Relaxed point defects in CdInSbTe (R3m)

Each is one defect in a periodic cell, named by the atoms that it adds and removes. Nearby atoms may have rearranged, and its site needn't be the most stable one. Unless it was free, the lattice is the bulk crystal's, which may come from another functional.

One Te vacancy (Cd14In14Sb14Te13, charge -2), loosely relaxed in r2SCAN+rVV10:
55
Lattice="-11.5153 3.989 0 -2.3031 11.967 0 -2.3031 -1.3297 -15.1043" pbc="T T T"
Te -4.706 10.577 -12.715
Te -9.238 2.632 -12.387
Te -4.637 2.631 -12.377
Te -6.951 6.644 -12.411
Te -13.884 10.633 -12.358
Te -9.262 10.611 -12.402
Te -11.492 6.659 -12.335
Cd -11.63 3.935 -11.471
Cd -4.69 8.03 -11.364
Cd -6.909 11.866 -11.396
Cd -6.927 3.995 -11.341
Cd -13.837 7.959 -11.332
Cd -11.545 11.937 -11.34
Cd -9.144 8.017 -11.213
Sb -11.519 3.981 -8.633
Sb -6.876 11.93 -8.566
Sb -6.903 3.996 -8.533
Sb -2.283 3.971 -8.516
Sb -4.61 7.996 -8.536
Sb -11.511 11.981 -8.536
Sb -9.132 8.034 -8.393
In -6.861 1.324 -7.616
In -2.273 1.3 -7.581
In -9.213 5.328 -7.596
In -4.573 5.328 -7.575
In -11.497 9.336 -7.567
In -13.805 13.319 -7.587
In -6.788 9.367 -7.354
Sb -9.133 13.279 -4.757
Sb -2.265 1.209 -4.714
Sb -9.202 5.349 -4.731
Sb -4.568 5.335 -4.706
Sb -11.48 9.395 -4.709
Sb -13.889 13.409 -4.727
Sb -6.561 9.476 -4.434
In -9.157 2.625 -3.909
In -11.547 6.709 -3.886
In -4.504 2.652 -3.822
In -6.876 6.731 -3.818
In -2.271 6.771 -3.784
In -9.069 10.605 -3.799
In -4.159 10.884 -2.935
Te -4.531 2.287 -0.972
Te -6.877 6.541 -0.96
Te -11.661 6.695 -1.015
Te -11.554 14.621 -1.045
Te -2.665 6.893 -0.937
Te -9.281 10.612 -0.946
Cd -2.693 11.779 -0.562
Cd -6.8 3.792 -0.09
Cd -2.497 4.118 -0.099
Cd -9.237 7.883 -0.066
Cd -5.116 8.764 -0.077
Cd -6.505 11.184 -0.069
Cd -11.669 11.921 -0.081

One Te vacancy (Cd14In14Sb14Te13, charge -3, atomic moments summing to 0.5 μB), relaxed in r2SCAN+rVV10:
55
Lattice="-11.5153 3.989 0 -2.3031 11.967 0 -2.3031 -1.3297 -15.1043" pbc="T T T"
Te -4.652 10.617 -12.598
Te -6.928 6.663 -12.454
Te -9.214 2.648 -12.393
Te -4.63 2.653 -12.388
Te -11.499 6.654 -12.384
Te -13.86 10.637 -12.376
Te -9.24 10.631 -12.396
Cd -11.586 3.953 -11.413
Cd -4.665 8.029 -11.352
Cd -6.894 11.895 -11.364
Cd -6.915 4.022 -11.343
Cd -13.823 7.963 -11.336
Cd -9.165 7.997 -11.29
Cd -11.527 11.95 -11.339
Sb -11.531 3.966 -8.589
Sb -6.913 3.999 -8.531
Sb -2.301 3.951 -8.516
Sb -9.193 7.988 -8.482
Sb -4.615 7.992 -8.533
Sb -6.885 11.933 -8.546
Sb -11.512 11.975 -8.539
In -6.869 1.326 -7.598
In -9.23 5.315 -7.58
In -4.581 5.328 -7.573
In -11.512 9.322 -7.582
In -2.283 1.288 -7.512
In -13.802 13.298 -7.548
In -6.877 9.314 -7.426
Sb -9.227 5.326 -4.721
Sb -4.579 5.311 -4.704
Sb -11.506 9.363 -4.722
Sb -9.163 13.279 -4.737
Sb -13.951 13.422 -4.703
Sb -2.273 1.088 -4.645
Sb -6.597 9.447 -4.56
In -11.587 6.673 -3.882
In -6.901 6.73 -3.868
In -11.509 14.571 -3.875
In -4.488 2.616 -3.836
In -2.28 6.776 -3.817
In -9.079 10.575 -3.847
In -4.281 10.714 -2.732
Te -4.474 2.311 -0.968
Te -6.866 6.548 -0.998
Te -11.609 6.752 -1.017
Te -2.614 6.919 -0.958
Te -9.202 10.687 -0.977
Te -11.574 14.696 -1.009
Cd -2.814 11.811 -0.433
Cd -5.101 8.763 -0.157
Cd -6.776 3.782 -0.112
Cd -2.43 4.155 -0.121
Cd -9.199 7.955 -0.123
Cd -6.376 11.249 -0.06
Cd -11.608 11.979 -0.114

One Sb vacancy (Cd14In14Sb13Te14, charge +3), relaxed in r2SCAN+rVV10:
55
Lattice="-11.5153 3.989 0 -2.3031 11.967 0 -2.3031 -1.3297 -15.1043" pbc="T T T"
Te -9.208 2.622 -12.373
Te -13.862 10.649 -12.358
Te -4.603 2.656 -12.335
Te -11.588 6.613 -12.318
Te -6.843 6.596 -12.329
Te -9.202 10.711 -12.329
Te -4.578 10.67 -12.35
Cd -9.204 7.975 -12.09
Cd -4.536 0.008 -11.358
Cd -11.45 3.943 -11.356
Cd -6.932 3.916 -11.382
Cd -13.855 8.032 -11.372
Cd -4.595 8.053 -11.369
Cd -11.579 11.94 -11.391
Sb -11.588 3.93 -8.565
Sb -6.859 3.985 -8.585
Sb -2.337 3.957 -8.575
Sb -4.581 7.883 -8.579
Sb -11.439 12.019 -8.599
Sb -6.918 12.072 -8.568
In -13.802 13.23 -7.602
In -6.889 1.366 -7.503
In -2.28 1.35 -7.515
In -4.612 5.285 -7.489
In -9.221 4.727 -7.38
In -11.99 9.604 -7.398
In -6.388 9.621 -7.405
Sb -13.819 13.292 -4.756
Sb -2.336 1.293 -4.702
Sb -9.221 5.346 -4.661
Sb -4.568 5.305 -4.682
Sb -11.501 9.305 -4.665
Sb -6.94 9.301 -4.679
Sb -9.225 13.345 -4.691
In -4.591 2.658 -3.786
In -11.567 6.629 -3.823
In -6.857 6.633 -3.823
In -2.284 6.684 -3.783
In -4.581 10.611 -3.79
In -9.205 10.704 -3.812
In -11.538 14.628 -3.785
Te -4.612 2.677 -0.97
Te -11.533 6.643 -0.999
Te -2.291 6.643 -0.968
Te -6.925 6.675 -0.991
Te -9.208 10.631 -0.979
Te -4.62 10.631 -0.966
Te -11.529 14.634 -0.972
Cd -6.917 4.013 -0.052
Cd -0.011 0.002 -0.028
Cd -2.297 3.985 -0.009
Cd -9.244 7.965 -0.021
Cd -4.588 7.96 -0.03
Cd -11.5 11.972 -0.036
Cd -6.914 11.994 -0.03

One Sb vacancy (Cd14In14Sb13Te14, charge -3), relaxed in r2SCAN+rVV10:
55
Lattice="-11.5153 3.989 0 -2.3031 11.967 0 -2.3031 -1.3297 -15.1043" pbc="T T T"
Te -9.202 2.67 -12.393
Te -6.925 6.596 -12.382
Te -4.615 10.626 -12.396
Te -4.591 2.588 -12.291
Te -11.501 6.626 -12.303
Te -13.812 10.628 -12.325
Te -9.196 10.63 -12.294
Cd -4.634 7.967 -11.35
Cd -11.513 3.95 -11.287
Cd -13.81 7.964 -11.258
Cd -11.507 11.99 -11.276
Cd -6.89 3.943 -11.242
Cd -9.176 7.949 -11.234
Cd -6.875 11.876 -11.153
Sb -4.56 7.937 -8.569
Sb -11.531 3.936 -8.502
Sb -2.253 3.974 -8.464
Sb -11.487 11.95 -8.478
Sb -6.881 3.934 -8.444
Sb -9.105 7.966 -8.445
Sb -6.867 11.781 -8.346
In -2.291 1.318 -7.508
In -9.231 5.28 -7.529
In -4.547 5.318 -7.515
In -11.423 9.285 -7.496
In -13.796 13.25 -7.496
In -9.144 13.225 -7.48
In -6.726 9.113 -7.166
Sb -2.38 1.34 -4.669
Sb -9.114 5.326 -4.683
Sb -4.81 5.596 -4.685
Sb -14.035 13.436 -4.658
In -7.169 7.56 -4.636
Sb -11.334 9.411 -4.639
Sb -9.162 13.009 -4.623
In -5.381 10.46 -4.275
In -4.708 2.815 -3.988
In -11.507 6.66 -3.973
In -2.281 6.705 -3.962
In -11.5 14.526 -3.92
In -8.534 10.17 -3.722
Te -6.926 6.724 -1.33
Te -4.646 10.642 -1.198
Te -4.614 2.683 -1.05
Te -11.492 6.69 -1.038
Te -2.335 6.668 -1.026
Te -11.51 14.666 -1.016
Te -9.215 10.647 -0.901
Cd -6.877 4.153 -0.121
Cd -4.726 8.014 -0.105
Cd -2.39 11.974 -0.121
Cd -2.295 3.994 -0.015
Cd -9.088 7.934 -0.005
Cd -11.549 11.993 -0.023
Cd -6.84 11.952 -0.003

One Sb vacancy (Cd14In14Sb13Te14, charge +2, atomic moments summing to 0.4 μB), relaxed in r2SCAN+rVV10:
55
Lattice="-11.5153 3.989 0 -2.3031 11.967 0 -2.3031 -1.3297 -15.1043" pbc="T T T"
Te -9.21 2.627 -12.352
Te -13.852 10.647 -12.356
Te -4.594 2.654 -12.33
Te -11.586 6.608 -12.311
Te -6.845 6.592 -12.322
Te -9.195 10.709 -12.323
Te -4.594 10.656 -12.327
Cd -9.204 7.972 -12.024
Cd -11.569 11.941 -11.361
Cd -4.543 0.021 -11.297
Cd -11.471 3.936 -11.31
Cd -6.919 3.91 -11.342
Cd -13.85 8.033 -11.335
Cd -4.59 8.028 -11.331
Sb -6.868 4.031 -8.557
Sb -11.447 11.982 -8.571
Sb -2.303 3.926 -8.546
Sb -11.481 3.965 -8.526
Sb -4.596 7.925 -8.55
Sb -6.978 12.009 -8.518
In -2.284 1.266 -7.571
In -6.808 9.358 -7.556
In -13.802 13.248 -7.594
In -6.92 1.408 -7.516
In -9.175 5.227 -7.52
In -4.575 5.31 -7.534
In -11.859 9.511 -7.415
Sb -13.817 13.285 -4.751
Sb -2.315 1.305 -4.737
Sb -9.201 5.334 -4.699
Sb -4.589 5.309 -4.706
Sb -6.927 9.288 -4.725
Sb -9.215 13.326 -4.696
Sb -11.496 9.297 -4.649
In -9.225 2.662 -3.818
In -4.578 2.658 -3.808
In -11.525 6.614 -3.823
In -6.875 6.644 -3.806
In -2.298 6.666 -3.797
In -4.592 10.621 -3.835
In -9.178 10.674 -3.819
Te -4.607 2.674 -0.979
Te -11.53 6.636 -0.99
Te -2.287 6.645 -0.972
Te -6.913 6.668 -0.97
Te -9.201 10.637 -0.977
Te -4.612 10.632 -0.99
Te -11.526 14.64 -0.985
Cd -6.914 4.002 -0.032
Cd -2.296 3.986 -0.005
Cd -9.239 7.97 -0.014
Cd -4.581 7.973 -0.021
Cd -11.495 11.981 -0.034
Cd -6.897 11.989 -0.022
Cd -2.311 11.96 -0.006

One Sb vacancy (Cd14In14Sb13Te14, charge -4, atomic moments summing to 0.5 μB), relaxed in r2SCAN+rVV10:
55
Lattice="-11.5153 3.989 0 -2.3031 11.967 0 -2.3031 -1.3297 -15.1043" pbc="T T T"
Te -9.208 2.649 -12.362
Te -6.915 6.615 -12.355
Te -4.603 10.622 -12.361
Te -4.606 2.62 -12.33
Te -11.52 6.623 -12.336
Te -13.819 10.623 -12.336
Te -9.209 10.626 -12.318
Cd -11.51 3.964 -11.259
Cd -13.815 7.959 -11.259
Cd -4.612 7.957 -11.275
Cd -11.514 11.96 -11.252
Cd -6.901 3.961 -11.239
Cd -9.207 7.947 -11.245
Cd -6.892 11.917 -11.2
Sb -11.523 3.953 -8.477
Sb -2.275 3.971 -8.468
Sb -9.109 7.989 -8.465
Sb -4.639 7.99 -8.503
Sb -11.496 11.947 -8.464
Sb -6.893 3.97 -8.449
Sb -6.895 11.814 -8.409
In -2.32 1.304 -7.512
In -9.227 5.323 -7.509
In -4.554 5.347 -7.512
In -11.441 9.269 -7.509
In -13.816 13.247 -7.499
In -9.147 13.265 -7.501
In -6.826 9.21 -7.042
Sb -2.34 1.18 -4.67
Sb -9.062 5.416 -4.667
Sb -4.772 5.502 -4.676
Sb -11.369 9.387 -4.658
Sb -9.18 13.093 -4.652
Sb -13.999 13.443 -4.661
In -6.997 7.616 -4.426
In -5.391 10.269 -4.201
In -9.189 2.651 -3.976
In -4.61 2.736 -4.01
In -11.524 6.632 -4.009
In -2.282 6.705 -4.008
In -8.559 10.227 -3.934
Te -6.906 6.68 -1.233
Te -4.613 2.661 -1.056
Te -11.494 6.673 -1.057
Te -2.329 6.671 -1.054
Te -4.621 10.641 -1.138
Te -9.215 10.642 -1.014
Te -11.51 14.649 -1.039
Cd -2.297 4.001 -0.056
Cd -6.89 4.099 -0.085
Cd -4.698 8.01 -0.073
Cd -2.359 11.968 -0.082
Cd -9.111 7.964 -0.047
Cd -6.875 11.928 -0.029
Cd -11.515 11.965 -0.047

One Sb vacancy (Cd14In14Sb13Te14, charge -2, atomic moments summing to 0.5 μB), relaxed in r2SCAN+rVV10:
55
Lattice="-11.5153 3.989 0 -2.3031 11.967 0 -2.3031 -1.3297 -15.1043" pbc="T T T"
Cd -11.455 6.618 -15.049
Te -9.193 2.68 -12.375
Te -6.915 6.642 -12.361
Te -4.608 10.632 -12.432
Te -4.582 2.644 -12.318
Te -13.805 10.643 -12.325
Te -9.183 10.632 -12.323
Te -11.463 6.666 -12.24
Cd -11.515 3.964 -11.303
Cd -6.881 3.981 -11.261
Cd -13.8 7.988 -11.258
Cd -4.615 7.995 -11.333
Cd -6.869 11.933 -11.261
Cd -11.489 11.989 -11.304
Cd -9.125 8.006 -11.158
Sb -11.511 3.973 -8.51
Sb -6.866 3.976 -8.46
Sb -2.251 4.03 -8.466
Sb -4.525 7.974 -8.539
Sb -6.846 11.912 -8.459
Sb -11.456 11.967 -8.505
Sb -9.058 8.024 -8.331
In -2.266 1.376 -7.535
In -9.198 5.303 -7.539
In -4.557 5.35 -7.501
In -11.431 9.322 -7.492
In -13.739 13.284 -7.511
In -9.133 13.269 -7.519
In -6.659 9.309 -7.255
Sb -2.406 1.296 -4.704
Sb -9.158 5.267 -4.695
Sb -4.79 5.547 -4.667
Sb -9.174 12.997 -4.667
Sb -14.032 13.411 -4.684
Sb -11.38 9.35 -4.64
In -5.432 10.377 -4.548
In -7.179 7.336 -4.137
In -4.717 2.759 -3.953
In -11.541 6.599 -3.935
In -2.292 6.708 -3.914
In -11.513 14.487 -3.887
In -8.633 10.145 -3.79
Te -4.694 10.603 -1.349
Te -6.934 6.69 -1.168
Te -4.618 2.638 -1.041
Te -11.506 6.649 -1.02
Te -2.35 6.664 -1.008
Te -9.21 10.613 -0.953
Te -11.537 14.626 -1.009
Cd -2.457 11.906 -0.157
Cd -6.895 4.045 -0.09
Cd -4.693 8.076 -0.079
Cd -2.308 3.985 -0.034
Cd -11.538 11.95 -0.021
Cd -6.827 11.886 -0.032

One In vacancy (Cd14In13Sb14Te14, charge -3), relaxed in r2SCAN+rVV10:
55
Lattice="-11.5153 3.989 0 -2.3031 11.967 0 -2.3031 -1.3297 -15.1043" pbc="T T T"
Te -4.615 2.65 -12.351
Te -9.223 2.66 -12.364
Te -6.913 6.652 -12.353
Te -4.609 10.635 -12.361
Te -11.509 6.646 -12.341
Te -13.832 10.622 -12.342
Te -9.231 10.645 -12.346
Cd -11.521 3.982 -11.265
Cd -6.915 3.988 -11.289
Cd -13.818 7.956 -11.268
Cd -9.196 7.991 -11.262
Cd -4.613 7.983 -11.264
Cd -6.909 11.947 -11.269
Cd -11.535 11.972 -11.276
Sb -11.556 3.965 -8.482
Sb -6.922 3.991 -8.499
Sb -2.311 3.957 -8.476
Sb -9.192 7.985 -8.47
Sb -4.608 8.005 -8.48
Sb -6.886 11.947 -8.485
Sb -11.553 11.989 -8.484
In -4.596 5.341 -7.556
In -11.51 9.318 -7.57
In -9.193 13.283 -7.574
In -9.24 5.31 -7.548
In -2.3 1.331 -7.403
In -6.898 9.311 -7.408
In -13.817 13.3 -7.388
Sb -9.249 5.334 -4.697
Sb -4.6 5.314 -4.707
Sb -11.509 9.331 -4.721
Sb -9.226 13.292 -4.726
Sb -2.32 0.912 -4.593
Sb -6.539 9.492 -4.594
Sb -2.678 9.533 -4.579
In -4.472 2.592 -3.973
In -11.683 6.608 -3.971
In -6.918 6.785 -3.964
In -2.273 6.833 -3.969
In -9.054 10.557 -3.969
In -11.634 14.543 -3.964
Te -4.595 10.633 -1.281
Te -4.607 2.626 -1.048
Te -11.511 6.635 -1.048
Te -6.885 6.664 -1.043
Te -2.319 6.654 -1.042
Te -9.187 10.657 -1.044
Te -11.533 14.638 -1.04
Cd -6.9 3.986 -0.077
Cd -2.3 3.982 -0.064
Cd -9.201 7.987 -0.058
Cd -4.593 8.13 -0.06
Cd -6.76 11.882 -0.055
Cd -2.428 11.896 -0.067
Cd -11.513 11.965 -0.056

One interstitial Te atom (Cd14In14Sb14Te15, charge -2), loosely relaxed in r2SCAN+rVV10:
57
Lattice="-11.5153 3.989 0 -2.3031 11.967 0 -2.3031 -1.3297 -15.1043" pbc="T T T"
Cd -9.096 10.504 -15.053
Cd -14.088 10.957 -15.016
Cd -11.256 5.826 -14.935
Te -9.224 2.506 -12.398
Te -4.625 2.689 -12.374
Te -6.944 6.604 -12.391
Te -4.663 10.601 -12.387
Te -11.573 6.546 -12.284
Te -13.821 10.592 -12.283
Te -9.21 10.568 -12.278
Cd -4.613 0.024 -11.375
Cd -6.977 3.942 -11.364
Cd -4.628 7.93 -11.378
Cd -11.516 3.859 -11.33
Cd -13.869 7.939 -11.255
Cd -9.248 7.877 -11.328
Cd -11.509 11.912 -11.232
Sb -6.9 4.035 -8.573
Sb -9.209 7.993 -8.561
Sb -4.548 7.964 -8.613
Sb -6.905 12.103 -8.612
Sb -11.468 3.984 -8.54
Sb -2.313 4.02 -8.47
Sb -11.478 11.969 -8.461
In -6.832 9.404 -7.901
In -2.243 1.341 -7.61
In -6.89 1.418 -7.558
In -9.166 5.36 -7.578
In -11.485 9.31 -7.561
In -13.792 13.306 -7.59
In -4.624 5.363 -7.508
Sb -6.874 9.341 -5.138
Sb -2.294 1.387 -4.767
Sb -13.82 13.34 -4.754
Sb -9.162 5.338 -4.73
Sb -4.803 5.459 -4.651
Sb -11.501 9.339 -4.724
Sb -9.182 13.343 -4.728
In -2.349 6.651 -3.965
In -4.684 10.651 -3.98
In -9.107 10.634 -3.895
In -9.202 2.681 -3.773
In -4.56 2.775 -3.819
In -11.463 6.663 -3.849
In -7.123 6.939 -3.53
Te -8.235 8.958 -1.806
Te -2.284 6.781 -1.095
Te -4.718 10.368 -1.105
Te -4.076 2.598 -1.02
Te -11.481 6.641 -0.991
Te -9.292 12.191 -1.049
Te -11.837 14.951 -0.978
Te -6.678 5.766 -0.824
Cd -4.789 7.669 -0.077
Cd -2.743 12.023 -0.076
Cd -6.743 2.95 -0.012
Cd -2.066 4.239 -0.033

One interstitial Te atom (Cd14In14Sb14Te15, charge -1, atomic moments summing to 0.6 μB), relaxed in r2SCAN+rVV10:
57
Lattice="-11.5153 3.989 0 -2.3031 11.967 0 -2.3031 -1.3297 -15.1043" pbc="T T T"
Cd -9.133 10.606 -15.068
Cd -9.095 2.024 -15.017
Cd -14.041 10.731 -15.011
Cd -11.42 6.016 -14.915
Te -4.635 2.659 -12.363
Te -6.923 6.631 -12.372
Te -4.631 10.594 -12.362
Te -9.228 2.543 -12.279
Te -13.812 10.56 -12.278
Te -9.223 10.567 -12.303
Te -11.571 6.56 -12.232
Cd -6.941 3.978 -11.358
Cd -4.599 7.93 -11.368
Cd -6.916 11.958 -11.378
Cd -11.536 3.887 -11.268
Cd -9.23 7.89 -11.314
Cd -13.885 7.917 -11.242
Cd -11.513 11.883 -11.239
Sb -6.893 4.052 -8.579
Sb -4.526 7.954 -8.603
Sb -6.889 12.051 -8.613
Sb -11.478 3.982 -8.489
Sb -2.316 4 -8.466
Sb -9.206 7.982 -8.543
Sb -11.492 11.954 -8.473
In -6.821 9.358 -7.879
In -6.882 1.409 -7.669
In -2.261 1.332 -7.593
In -9.166 5.347 -7.572
In -11.491 9.298 -7.579
In -13.783 13.3 -7.573
In -4.611 5.354 -7.527
Sb -6.814 9.355 -5.099
Sb -9.176 13.339 -4.852
Sb -2.301 1.396 -4.75
Sb -9.156 5.327 -4.718
Sb -4.77 5.449 -4.679
Sb -11.52 9.314 -4.743
Sb -13.799 13.333 -4.732
In -9.122 10.625 -4.051
In -4.602 2.762 -3.882
In -11.459 6.649 -3.857
In -2.338 6.65 -3.931
In -4.63 10.678 -3.934
In -9.148 2.656 -3.815
In -7.063 6.91 -3.615
Te -8.216 9.066 -1.762
Te -9.338 11.881 -1.232
Te -2.335 6.696 -1.07
Te -4.677 10.485 -1.067
Te -4.326 2.633 -1.038
Te -11.55 6.59 -1.005
Te -11.67 14.748 -0.967
Te -6.759 6.028 -0.83
Cd -4.748 7.815 -0.052
Cd -2.192 4.12 -0.023
Cd -2.527 11.948 -0.044

One interstitial Sb atom (Cd14In14Sb15Te14, charge +1), relaxed in r2SCAN+rVV10:
57
Lattice="-11.5153 3.989 0 -2.3031 11.967 0 -2.3031 -1.3297 -15.1043" pbc="T T T"
Cd -13.859 10.673 -15.094
Cd -9.202 2.507 -14.994
Cd -11.558 6.618 -15.04
Te -4.503 10.705 -12.459
Te -4.561 2.774 -12.398
Te -9.163 10.641 -12.362
Te -6.887 6.649 -12.332
Te -11.521 6.682 -12.256
Te -13.781 10.711 -12.329
Te -9.193 2.656 -12.227
Cd -4.526 0.056 -11.644
Cd -4.608 8.071 -11.506
Cd -9.155 8.004 -11.366
Cd -6.867 3.99 -11.302
Cd -13.794 8.067 -11.301
Cd -11.448 11.956 -11.312
Cd -11.471 4.031 -11.235
Sb -4.311 0.508 -8.894
Sb -4.429 8.083 -8.709
Sb -9.455 7.722 -8.589
Sb -11.579 3.959 -8.453
Sb -6.833 3.962 -8.51
Sb -2.313 4.469 -8.53
Sb -11.186 11.97 -8.544
In -2.102 1.839 -7.681
In -13.526 13.187 -7.657
In -9.191 5.119 -7.564
In -6.628 1.325 -7.528
In -4.754 5.525 -7.474
In -11.443 9.412 -7.477
Sb -5.349 10.45 -7.442
In -7.529 8.87 -7.068
Sb -2.324 1.348 -4.836
Sb -13.826 13.239 -4.821
Sb -9.22 5.236 -4.715
Sb -11.544 9.27 -4.657
Sb -9.159 13.211 -4.697
Sb -4.656 5.307 -4.65
Sb -7.087 9.031 -4.301
In -4.699 10.574 -4.122
In -11.509 14.538 -3.891
In -4.575 2.636 -3.81
In -11.519 6.582 -3.84
In -2.326 6.645 -3.83
In -9.288 10.607 -3.647
In -6.962 6.386 -3.5
Te -4.595 10.619 -1.175
Te -4.589 2.623 -0.971
Te -11.532 6.649 -1.011
Te -2.325 6.689 -0.998
Te -11.5 14.612 -1.047
Te -9.238 10.637 -0.838
Te -6.924 6.54 -0.711
Cd -2.304 4.03 -0.066
Cd -2.32 11.931 -0.135
Cd -4.61 8.042 -0.019
Cd -6.821 11.906 -0.045

One interstitial Sb atom (Cd14In14Sb15Te14, charge -1), loosely relaxed in r2SCAN+rVV10:
57
Lattice="-11.5153 3.989 0 -2.3031 11.967 0 -2.3031 -1.3297 -15.1043" pbc="T T T"
Cd -4.833 2.583 -15.099
Cd -6.761 6.655 -14.993
Cd -14.025 10.412 -14.998
Cd -9.208 2.111 -14.816
Te -9.166 10.636 -12.359
Te -4.552 10.68 -12.377
Te -4.584 2.729 -12.342
Te -11.494 6.683 -12.332
Te -13.787 10.647 -12.256
Te -6.833 6.693 -12.231
Te -9.15 2.619 -12.123
Cd -4.558 0.053 -11.409
Cd -11.492 4.022 -11.31
Cd -13.773 7.985 -11.263
Cd -9.188 7.994 -11.305
Cd -4.534 8.053 -11.259
Cd -6.838 4.032 -11.237
Cd -11.436 11.905 -11.228
Sb -6.895 12.131 -8.637
Sb -11.482 4.066 -8.514
Sb -6.919 4.084 -8.469
Sb -2.292 4.055 -8.486
Sb -9.2 8.034 -8.526
Sb -4.58 8.065 -8.487
Sb -11.504 12.003 -8.463
In -6.899 9.487 -7.767
In -6.888 1.415 -7.613
In -2.269 1.392 -7.592
In -4.588 5.397 -7.578
In -11.477 9.356 -7.566
In -13.784 13.386 -7.575
In -9.203 5.409 -7.505
Sb -6.871 9.533 -4.959
Sb -9.211 13.39 -4.773
Sb -2.271 1.431 -4.744
Sb -4.584 5.427 -4.734
Sb -9.104 5.458 -4.675
Sb -11.47 9.388 -4.729
Sb -13.785 13.419 -4.733
In -4.595 2.754 -3.882
In -2.253 6.755 -3.888
In -6.776 6.945 -3.869
In -9.151 10.742 -3.863
In -9.161 2.776 -3.793
In -11.462 6.734 -3.837
In -4.582 10.747 -3.825
Sb -6.787 7.915 -1.269
Te -4.668 2.485 -1.041
Te -8.143 5.494 -0.953
Te -2.399 6.508 -1.05
Te -11.684 6.833 -1.003
Te -4.4 10.749 -0.98
Te -9.33 10.865 -1.026
Te -11.661 14.315 -0.982
Cd -11.299 4.198 -0.073
Cd -9.347 8.168 -0.003
Cd -6.834 11.79 -0.046

One interstitial Sb atom (Cd14In14Sb15Te14, charge -3), loosely relaxed in r2SCAN+rVV10:
57
Lattice="-11.5153 3.989 0 -2.3031 11.967 0 -2.3031 -1.3297 -15.1043" pbc="T T T"
Cd -4.505 2.667 -15.081
Cd -15.975 14.496 -15.061
Cd -11.394 6.583 -15.034
Cd -9.012 10.741 -15.045
Te -9.207 2.799 -12.52
Te -4.701 2.6 -12.3
Te -6.881 6.636 -12.325
Te -13.825 10.616 -12.326
Te -9.171 10.613 -12.271
Te -4.567 10.558 -12.269
Te -11.481 6.61 -12.242
Cd -11.501 12.124 -11.581
Cd -13.87 7.909 -11.398
Cd -11.492 3.935 -11.227
Cd -6.959 3.991 -11.221
Cd -9.156 7.929 -11.2
Cd -4.591 7.921 -11.177
Cd -6.854 11.919 -11.248
Sb -11.564 12.078 -8.847
Sb -2.417 3.877 -8.631
Sb -11.472 3.901 -8.455
Sb -6.874 11.905 -8.481
Sb -6.996 3.939 -8.44
Sb -9.232 7.907 -8.437
Sb -4.609 7.946 -8.407
In -11.642 9.36 -8.001
In -2.244 1.275 -7.569
In -4.64 5.255 -7.578
In -9.237 13.182 -7.644
In -6.934 9.283 -7.448
In -13.764 13.225 -7.426
In -9.24 5.264 -7.328
Sb -11.712 10.563 -5.495
Sb -4.836 5.171 -4.759
Sb -9.159 12.953 -4.769
Sb -2.109 1.44 -4.746
Sb -10.135 8.353 -4.734
Sb -6.507 9.312 -4.636
Sb -13.681 13.028 -4.567
Sb -9.557 5.192 -4.5
In -4.619 2.476 -4.046
In -7.145 6.581 -4.017
In -4.208 10.764 -3.958
In -11.355 14.496 -4.011
In -2.363 5.997 -3.804
In -8.815 10.441 -3.51
In -12.414 7.618 -3.31
Te -4.488 2.669 -1.113
Te -6.829 6.704 -1.108
Te -11.386 14.591 -1.079
Te -4.505 10.679 -1.041
Te -2.275 6.672 -0.943
Te -11.409 6.554 -0.782
Te -9.073 10.665 -0.707
Cd -6.79 4.033 -0.199
Cd -4.558 8.036 -0.02
Cd -11.496 12 -0.007

One interstitial Sb atom (Cd14In14Sb15Te14, charge +2, atomic moments summing to 0.5 μB), relaxed in r2SCAN+rVV10:
57
Lattice="-11.5153 3.989 0 -2.3031 11.967 0 -2.3031 -1.3297 -15.1043" pbc="T T T"
Cd -9.205 2.643 -15.069
Cd -4.6 2.663 -15.1
Cd -6.894 6.657 -15.089
Te -4.578 10.651 -12.405
Te -9.222 2.676 -12.282
Te -4.61 2.661 -12.312
Te -11.572 6.627 -12.33
Te -6.906 6.627 -12.301
Te -9.187 10.601 -12.329
Te -13.823 10.694 -12.328
Cd -4.561 -0.028 -11.449
Cd -9.239 7.935 -11.413
Cd -13.828 8.024 -11.403
Cd -4.627 8.032 -11.414
Cd -11.479 11.969 -11.4
Cd -11.539 3.981 -11.31
Cd -6.902 3.97 -11.311
Sb -2.335 4.386 -8.621
Sb -9.469 7.695 -8.623
Sb -4.631 8.022 -8.585
Sb -11.197 11.883 -8.615
Sb -6.834 12.03 -8.616
Sb -6.841 3.939 -8.513
Sb -11.538 4.02 -8.492
In -2.261 1.795 -7.675
In -13.472 13.121 -7.656
In -7.313 9.104 -7.636
In -11.474 9.325 -7.489
In -6.769 1.355 -7.413
In -9.123 5.171 -7.446
In -4.7 5.395 -7.415
Sb -4.718 10.607 -7.283
Sb -2.333 1.372 -4.792
Sb -13.792 13.274 -4.78
Sb -6.995 9.237 -4.732
Sb -11.53 9.314 -4.677
Sb -9.219 5.297 -4.644
Sb -4.622 5.328 -4.612
Sb -9.196 13.268 -4.613
In -4.633 10.628 -3.929
In -4.589 2.664 -3.758
In -11.536 6.645 -3.834
In -2.296 6.669 -3.79
In -11.512 14.606 -3.798
In -6.926 6.625 -3.715
In -9.218 10.607 -3.74
Te -4.607 10.611 -1.06
Te -11.542 6.647 -1.008
Te -2.303 6.654 -0.961
Te -11.507 14.628 -0.978
Te -4.601 2.644 -0.933
Te -6.912 6.643 -0.898
Te -9.214 10.63 -0.921
Cd -0.014 -0.008 -0.089
Cd -9.245 7.953 -0.004
Cd -6.865 11.931 -0.012
Cd -11.523 11.984 -0.005
